Relaxed structures from a DFT study of interstitial C at the I2 stacking fault on (0001) in Os (P63/mmc)

They can include metastable forms and reference structures, such as a clean host or a free molecule. Learned potentials proposed many of the starting structures, and made any amorphous part.

A guest at one site (COs144), relaxed in r2SCAN:
145
Lattice="8.2144 -4.7426 0 0 9.4852 0 -1.3691 -0.7904 25.9871" pbc="T T T"
Os 6.845 -3.954 2.111
Os 2.737 -1.581 2.106
Os 5.476 -1.581 2.108
Os 1.367 0.789 2.111
Os 4.107 0.789 2.107
Os 6.843 0.789 2.109
Os 0 3.16 2.106
Os 2.737 3.162 2.107
Os 5.477 3.161 2.107
Os 1.369 5.532 2.108
Os 4.106 5.531 2.109
Os -0.001 7.904 2.111
Os 4.108 -2.373 4.262
Os 6.843 -2.371 4.268
Os 0 0 4.26
Os 2.739 0.001 4.267
Os 5.476 -0.001 4.264
Os 1.371 2.371 4.267
Os 4.106 2.37 4.263
Os 6.845 2.368 4.267
Os 0 4.744 4.262
Os 2.738 4.742 4.264
Os 5.474 4.743 4.267
Os 1.368 7.111 4.268
Os 6.845 -3.952 6.425
Os 2.74 -1.582 6.415
Os 5.476 -1.58 6.434
Os 1.371 0.791 6.427
Os 4.108 0.79 6.434
Os 6.846 0.79 6.435
Os 0 3.164 6.415
Os 2.739 3.162 6.434
Os 5.475 3.161 6.415
Os 1.37 5.531 6.434
Os 4.107 5.533 6.435
Os 0.001 7.903 6.425
Os 0.002 0.001 8.547
Os 4.106 -2.37 8.561
Os 6.849 -2.366 8.572
Os 2.744 -0.005 8.571
Os 5.478 0.001 8.575
Os 1.368 2.378 8.571
Os 4.111 2.373 8.559
Os 6.84 2.371 8.571
Os 0.001 4.74 8.561
Os 2.74 4.743 8.575
Os 5.474 4.737 8.571
Os 1.376 7.114 8.572
Os 6.754 -3.904 10.693
Os 2.766 -1.601 10.726
Os 5.474 -1.602 10.745
Os 1.454 0.839 10.692
Os 4.087 0.795 10.744
Os 6.857 0.799 10.746
Os 2.732 3.141 10.744
Os 5.44 3.14 10.726
Os -0.003 3.195 10.726
Os 1.35 5.541 10.745
Os 4.121 5.538 10.746
Os -0.004 7.8 10.693
C 0 0 11.871
Os 5.449 -3.142 13.016
Os 1.461 -0.839 13.049
Os 4.094 -0.796 12.996
Os 6.865 -0.799 12.997
Os 2.775 1.602 13.016
Os 5.483 1.601 12.998
Os 0.004 1.684 13.049
Os 1.358 3.943 12.996
Os 4.128 3.947 12.998
Os 0.003 6.289 13.016
Os 2.741 6.344 12.997
Os 6.761 3.903 13.05
Os 4.109 -2.373 15.182
Os 6.839 -2.372 15.17
Os -0.001 -0.001 15.195
Os 2.741 0.005 15.171
Os 5.475 -0.001 15.167
Os 1.375 2.371 15.171
Os 4.104 2.369 15.183
Os 6.847 2.364 15.171
Os 0 4.744 15.182
Os 2.737 4.741 15.167
Os 5.471 4.747 15.171
Os 1.365 7.108 15.17
Os 5.475 -3.161 17.327
Os 1.37 -0.791 17.317
Os 4.107 -0.791 17.307
Os 6.845 -0.79 17.308
Os 0 1.581 17.317
Os 2.74 1.581 17.327
Os 5.476 1.58 17.309
Os 1.369 3.952 17.307
Os 4.107 3.952 17.309
Os 6.844 3.951 17.315
Os 0 6.321 17.327
Os 2.739 6.322 17.308
Os 4.107 -2.37 19.48
Os 6.846 -2.369 19.474
Os 0 0 19.482
Os 2.741 -0.002 19.475
Os 5.477 0 19.478
Os 1.369 2.374 19.475
Os 4.109 2.372 19.479
Os 6.844 2.371 19.475
Os 0.001 4.741 19.48
Os 2.739 4.743 19.478
Os 5.476 4.741 19.475
Os 1.372 7.113 19.474
Os 5.478 -3.162 21.636
Os 1.37 -0.79 21.631
Os 4.109 -0.789 21.633
Os 6.846 -0.79 21.634
Os 0.001 1.58 21.631
Os 2.738 1.581 21.635
Os 5.478 1.58 21.635
Os 1.371 3.953 21.633
Os 4.108 3.953 21.635
Os 6.848 3.953 21.631
Os 0.001 6.324 21.636
Os 2.739 6.323 21.634
Os 4.107 -2.371 23.788
Os 6.846 -2.372 23.784
Os 0.001 0 23.793
Os 2.738 0 23.786
Os 5.477 0 23.789
Os 1.369 2.37 23.786
Os 4.107 2.371 23.785
Os 6.846 2.371 23.785
Os 0 4.741 23.788
Os 2.738 4.742 23.789
Os 5.477 4.742 23.785
Os 1.369 7.114 23.784
Os 5.476 -3.163 25.945
Os 1.369 -0.791 25.944
Os 4.107 -0.791 25.94
Os 6.846 -0.79 25.942
Os 0 1.58 25.944
Os 2.738 1.581 25.944
Os 5.477 1.581 25.943
Os 1.369 3.952 25.94
Os 4.108 3.952 25.943
Os 6.845 3.952 25.937
Os 0 6.323 25.945
Os 2.739 6.323 25.942

A guest at one site (COs144), relaxed in r2SCAN:
145
Lattice="8.2144 -4.7426 0 0 9.4852 0 -1.3691 -0.7904 25.9871" pbc="T T T"
Os 6.845 -3.953 2.113
Os 2.737 -1.581 2.115
Os 5.475 -1.581 2.111
Os 1.368 0.789 2.108
Os 4.106 0.789 2.113
Os 6.844 0.79 2.111
Os 0 3.16 2.115
Os 2.737 3.16 2.113
Os 5.475 3.161 2.112
Os 1.369 5.531 2.111
Os 4.106 5.532 2.111
Os 0 7.904 2.113
Os 4.107 -2.371 4.27
Os 6.845 -2.372 4.266
Os 0 -0.001 4.272
Os 2.738 -0.001 4.271
Os 5.476 0 4.272
Os 1.369 2.371 4.271
Os 4.107 2.371 4.267
Os 6.845 2.372 4.27
Os 0 4.742 4.27
Os 2.738 4.742 4.272
Os 5.477 4.741 4.27
Os 1.368 7.113 4.266
Os 6.845 -3.952 6.437
Os 2.739 -1.582 6.437
Os 5.477 -1.581 6.431
Os 1.37 0.79 6.426
Os 4.109 0.79 6.436
Os 6.846 0.79 6.425
Os 0 3.163 6.437
Os 2.739 3.163 6.436
Os 5.477 3.161 6.434
Os 1.37 5.533 6.431
Os 4.108 5.533 6.425
Os 0 7.903 6.437
Os 4.115 -2.377 8.568
Os 6.847 -2.371 8.57
Os -0.003 -0.002 8.568
Os 2.743 -0.002 8.566
Os 5.485 -0.002 8.569
Os 1.37 2.376 8.566
Os 4.109 2.372 8.57
Os 6.841 2.366 8.568
Os 5.47 4.741 8.568
Os -0.001 4.751 8.568
Os 2.741 4.751 8.569
Os 1.371 7.114 8.57
Os 6.847 -3.978 10.741
Os 2.755 -1.567 10.741
Os 5.449 -1.57 10.727
Os 1.365 0.787 10.696
Os 4.1 0.765 10.739
Os 6.839 0.787 10.728
Os 0.021 3.168 10.741
Os 2.713 3.167 10.739
Os 5.499 3.175 10.727
Os 1.365 5.503 10.727
Os 4.101 5.529 10.728
Os -0.021 7.918 10.741
Os 1.371 -0.912 12.905
Os -0.104 1.642 12.905
Os 2.847 1.643 12.908
Os 5.483 -3.153 13.013
Os 4.148 -0.81 12.97
Os 6.846 -0.796 13.01
Os 5.477 1.591 13.012
Os 4.117 3.947 13.012
Os 6.807 3.93 12.97
Os 1.373 3.997 12.97
Os 0.012 6.324 13.013
Os 2.734 6.326 13.01
C 1.37 0.79 13.947
Os 4.103 -2.361 15.167
Os 6.828 -2.363 15.184
Os -0.072 -0.042 15.202
Os 2.807 -0.041 15.202
Os 5.464 -0.004 15.167
Os 4.123 2.38 15.184
Os 6.846 2.381 15.168
Os 1.368 2.451 15.202
Os 0.007 4.733 15.167
Os 2.729 4.733 15.167
Os 5.485 4.738 15.168
Os 1.368 7.094 15.184
Os 5.471 -3.161 17.318
Os 1.369 -0.795 17.327
Os 4.117 -0.796 17.344
Os 6.842 -0.787 17.318
Os -0.004 1.582 17.327
Os 2.742 1.582 17.326
Os 5.481 1.581 17.319
Os 6.835 3.946 17.343
Os 1.369 3.963 17.344
Os 4.11 3.955 17.319
Os -0.002 6.318 17.318
Os 2.74 6.318 17.318
Os 4.109 -2.373 19.483
Os 6.845 -2.371 19.482
Os -0.001 -0.001 19.477
Os 2.74 -0.002 19.479
Os 5.479 0 19.483
Os 1.369 2.374 19.479
Os 4.109 2.372 19.482
Os 6.845 2.37 19.484
Os 0 4.744 19.483
Os 2.74 4.744 19.483
Os 5.475 4.742 19.484
Os 1.369 7.113 19.482
Os 5.479 -3.161 21.639
Os 1.37 -0.79 21.636
Os 4.107 -0.79 21.643
Os 6.847 -0.792 21.639
Os 0.001 1.581 21.636
Os 2.74 1.581 21.634
Os 5.476 1.582 21.64
Os 1.37 3.951 21.643
Os 4.108 3.95 21.64
Os 6.847 3.952 21.642
Os 0.003 6.325 21.639
Os 2.738 6.325 21.639
Os 4.107 -2.371 23.791
Os 6.846 -2.372 23.797
Os 0 0 23.793
Os 2.738 -0.001 23.795
Os 5.476 0 23.791
Os 1.369 2.37 23.795
Os 4.107 2.371 23.795
Os 6.845 2.371 23.793
Os 0.001 4.742 23.791
Os 2.738 4.742 23.791
Os 5.477 4.742 23.793
Os 1.369 7.114 23.797
Os 5.476 -3.162 25.946
Os 1.369 -0.791 25.947
Os 4.108 -0.79 25.95
Os 6.845 -0.79 25.948
Os 0 1.581 25.947
Os 2.739 1.581 25.945
Os 5.477 1.581 25.948
Os 1.37 3.952 25.95
Os 4.108 3.952 25.948
Os 0 6.322 25.946
Os 2.739 6.323 25.948
Os 6.845 3.951 25.95

A guest at one site (COs144), relaxed in r2SCAN:
145
Lattice="8.2144 -4.7426 0 0 9.4852 0 -1.3691 -0.7904 25.9871" pbc="T T T"
Os 6.846 -3.953 2.113
Os 2.738 -1.581 2.113
Os 5.476 -1.581 2.113
Os 1.368 0.789 2.113
Os 4.106 0.79 2.113
Os 6.844 0.789 2.112
Os 0 3.16 2.113
Os 2.738 3.16 2.113
Os 5.476 3.16 2.113
Os 1.369 5.531 2.113
Os 4.106 5.532 2.112
Os 0 7.904 2.113
Os 4.107 -2.373 4.269
Os 6.845 -2.372 4.27
Os 0 -0.001 4.271
Os 2.738 -0.001 4.27
Os 5.475 0 4.271
Os 1.369 2.371 4.27
Os 4.108 2.371 4.271
Os 6.846 2.371 4.27
Os 0 4.742 4.269
Os 2.738 4.741 4.271
Os 5.477 4.742 4.27
Os 1.369 7.113 4.27
Os 6.847 -3.953 6.435
Os 2.739 -1.58 6.435
Os 5.477 -1.581 6.435
Os 1.37 0.79 6.436
Os 4.107 0.79 6.435
Os 6.846 0.79 6.434
Os 0.002 3.161 6.435
Os 2.738 3.161 6.435
Os 5.477 3.161 6.435
Os 1.37 5.532 6.435
Os 4.108 5.533 6.434
Os 0.001 7.905 6.435
Os 4.108 -2.372 8.57
Os 6.846 -2.371 8.569
Os 0.002 0.001 8.572
Os 2.74 0 8.572
Os 5.478 0.001 8.571
Os 1.371 2.372 8.572
Os 4.109 2.371 8.569
Os 6.847 2.371 8.571
Os 0.001 4.742 8.57
Os 2.74 4.742 8.571
Os 5.478 4.743 8.571
Os 1.37 7.113 8.569
Os 6.846 -3.956 10.731
Os 2.733 -1.582 10.732
Os 5.476 -1.582 10.728
Os 1.364 0.787 10.738
Os 4.104 0.787 10.731
Os 6.84 0.787 10.729
Os -0.003 3.156 10.732
Os 2.734 3.159 10.731
Os 5.471 3.158 10.728
Os 1.368 5.532 10.728
Os 4.103 5.529 10.729
Os -0.002 7.905 10.731
Os 5.476 -3.16 12.982
Os 1.375 -0.799 12.979
Os 4.118 -0.794 12.961
Os 6.847 -0.785 12.981
Os -0.004 1.589 12.979
Os 2.751 1.587 12.979
Os 5.487 1.585 12.982
Os 6.838 3.947 12.962
Os 1.372 3.962 12.961
Os 4.117 3.958 12.982
Os 0.002 6.321 12.982
Os 2.745 6.321 12.981
Os 6.815 -2.356 15.131
Os -0.088 -0.052 15.126
Os 2.824 -0.049 15.124
Os 4.136 2.387 15.131
Os 1.37 2.469 15.124
Os 1.368 7.079 15.131
Os 4.11 -2.366 15.156
Os 5.471 -0.008 15.155
Os 6.841 2.376 15.155
Os 0.007 4.741 15.156
Os 2.73 4.741 15.155
Os 5.479 4.735 15.155
C 1.37 0.79 16.257
Os 5.479 -3.155 17.304
Os 1.369 -0.913 17.336
Os 4.137 -0.807 17.326
Os 6.84 -0.798 17.303
Os -0.105 1.641 17.336
Os 2.844 1.641 17.338
Os 5.473 1.588 17.304
Os 4.113 3.945 17.304
Os 6.816 3.934 17.326
Os 1.37 3.985 17.326
Os 0.008 6.321 17.304
Os 2.73 6.322 17.303
Os 4.111 -2.375 19.483
Os 6.835 -2.365 19.499
Os -0.001 -0.002 19.483
Os 2.741 -0.002 19.483
Os 5.482 -0.001 19.483
Os 1.37 2.373 19.483
Os 4.121 2.378 19.5
Os 6.844 2.367 19.483
Os -0.001 4.747 19.483
Os 2.741 4.747 19.483
Os 5.473 4.742 19.483
Os 1.37 7.101 19.499
Os 5.476 -3.163 21.642
Os 1.371 -0.791 21.632
Os 4.109 -0.79 21.635
Os 6.847 -0.789 21.643
Os 0.001 1.581 21.632
Os 2.74 1.581 21.632
Os 5.48 1.58 21.643
Os 1.371 3.952 21.635
Os 4.109 3.954 21.643
Os 6.846 3.952 21.635
Os -0.001 6.322 21.642
Os 2.741 6.323 21.643
Os 4.107 -2.369 23.793
Os 6.847 -2.373 23.793
Os 0.001 0 23.793
Os 2.738 0 23.793
Os 5.475 -0.001 23.793
Os 1.369 2.37 23.793
Os 4.107 2.37 23.793
Os 6.847 2.374 23.793
Os 0.003 4.74 23.793
Os 2.737 4.741 23.793
Os 5.48 4.741 23.793
Os 1.369 7.115 23.793
Os 5.476 -3.162 25.949
Os 1.37 -0.791 25.95
Os 6.846 -0.791 25.949
Os 0.001 1.58 25.95
Os 2.739 1.58 25.949
Os 5.477 1.581 25.949
Os 4.109 3.952 25.949
Os 0.001 6.322 25.949
Os 2.739 6.323 25.949
Os 4.107 -0.79 25.95
Os 1.37 3.951 25.95
Os -1.368 8.695 25.951

A guest at one site (COs144), relaxed in r2SCAN:
145
Lattice="8.2144 -4.7426 0 0 9.4852 0 -1.3691 -0.7904 25.9871" pbc="T T T"
Os 6.84 -3.952 2.131
Os 2.737 -1.594 2.149
Os 5.477 -1.585 2.13
Os 1.366 0.789 2.13
Os 4.108 0.789 2.13
Os 6.849 0.791 2.13
Os -0.012 3.168 2.149
Os 2.737 3.164 2.13
Os 5.487 3.169 2.149
Os 1.365 5.536 2.13
Os 4.109 5.536 2.13
Os -0.003 7.9 2.131
Os 4.108 -2.372 4.291
Os 6.842 -2.372 4.291
Os -0.001 0 4.284
Os 2.738 0 4.282
Os 5.476 0 4.284
Os 1.368 2.372 4.282
Os 4.107 2.372 4.281
Os 6.847 2.371 4.291
Os -0.001 4.745 4.291
Os 2.738 4.743 4.284
Os 5.476 4.745 4.291
Os 1.366 7.112 4.291
Os 6.848 -3.952 6.454
Os 2.738 -1.579 6.454
Os 5.476 -1.578 6.454
Os 1.37 0.791 6.453
Os 4.107 0.791 6.453
Os 6.844 0.79 6.453
Os 0.001 3.161 6.454
Os 2.738 3.162 6.453
Os 5.476 3.162 6.454
Os 1.371 5.532 6.454
Os 4.106 5.532 6.453
Os 0.001 7.908 6.454
Os 4.107 -2.371 8.59
Os 6.846 -2.37 8.59
Os 0.002 0.001 8.592
Os 2.739 0.001 8.59
Os 5.476 0.002 8.591
Os 1.37 2.372 8.59
Os 4.108 2.372 8.589
Os 6.846 2.373 8.59
Os 0 4.743 8.59
Os 2.739 4.742 8.591
Os 5.477 4.743 8.59
Os 1.37 7.114 8.59
Os 6.842 -3.955 10.746
Os 2.734 -1.581 10.747
Os 5.472 -1.582 10.747
Os 1.364 0.788 10.747
Os 4.103 0.788 10.747
Os 6.84 0.789 10.746
Os -0.002 3.159 10.747
Os 2.734 3.16 10.747
Os 5.473 3.16 10.747
Os 1.366 5.53 10.747
Os 4.103 5.53 10.746
Os -0.004 7.903 10.746
Os 5.481 -3.159 12.999
Os 1.373 -0.788 12.998
Os 4.109 -0.787 12.998
Os 6.85 -0.789 12.999
Os 0.003 1.583 12.998
Os 2.743 1.584 12.999
Os 5.479 1.584 12.999
Os 1.372 3.953 12.998
Os 4.111 3.954 12.999
Os 6.849 3.954 12.999
Os 0.004 6.327 12.999
Os 2.741 6.327 12.999
Os 4.107 -2.371 15.155
Os 6.845 -2.373 15.154
Os -0.001 0 15.156
Os 2.737 0 15.155
Os 5.475 -0.001 15.155
Os 1.368 2.371 15.155
Os 4.105 2.371 15.154
Os 6.844 2.371 15.155
Os -0.001 4.743 15.155
Os 2.737 4.743 15.155
Os 5.475 4.742 15.155
Os 1.367 7.115 15.154
Os 5.477 -3.161 17.292
Os 1.368 -0.79 17.293
Os 4.106 -0.789 17.291
Os 6.845 -0.793 17.291
Os 0 1.581 17.293
Os 2.737 1.581 17.293
Os 5.473 1.582 17.291
Os 4.106 3.95 17.291
Os 1.369 3.951 17.291
Os 6.845 3.953 17.291
Os 0.001 6.325 17.292
Os 2.735 6.325 17.291
Os 4.107 -2.373 19.454
Os 6.845 -2.371 19.462
Os 0 0 19.464
Os 2.738 0 19.463
Os 5.479 0.002 19.455
Os 1.369 2.372 19.463
Os 4.108 2.372 19.462
Os 6.845 2.37 19.454
Os -0.001 4.744 19.454
Os 2.74 4.745 19.455
Os 5.475 4.744 19.454
Os 1.369 7.114 19.462
Os 5.472 -3.162 21.615
Os 1.37 -0.792 21.616
Os 4.119 -0.796 21.596
Os 6.844 -0.786 21.615
Os -0.001 1.583 21.616
Os 2.741 1.583 21.615
Os 5.482 1.581 21.615
Os 6.834 3.946 21.596
Os 1.37 3.966 21.596
Os 4.11 3.957 21.615
Os -0.002 6.321 21.615
Os 2.741 6.321 21.615
Os 4.112 -2.362 23.781
Os 6.816 -2.355 23.76
Os -0.098 -0.056 23.755
Os 2.835 -0.055 23.755
Os 5.471 -0.008 23.78
Os 4.136 2.389 23.76
Os 6.84 2.38 23.78
Os 1.37 2.483 23.755
Os 0.01 4.743 23.781
Os 2.728 4.743 23.78
Os 5.481 4.734 23.78
Os 1.368 7.081 23.76
C 1.369 0.791 24.866
Os 5.481 -3.153 25.952
Os 1.368 -0.902 25.978
Os 4.136 -0.806 25.972
Os 6.84 -0.799 25.952
Os -0.098 1.636 25.978
Os 2.836 1.638 25.978
Os 5.471 1.59 25.952
Os 4.112 3.944 25.952
Os 6.816 3.935 25.972
Os 1.369 3.986 25.972
Os 0.009 6.324 25.952
Os 2.728 6.324 25.952
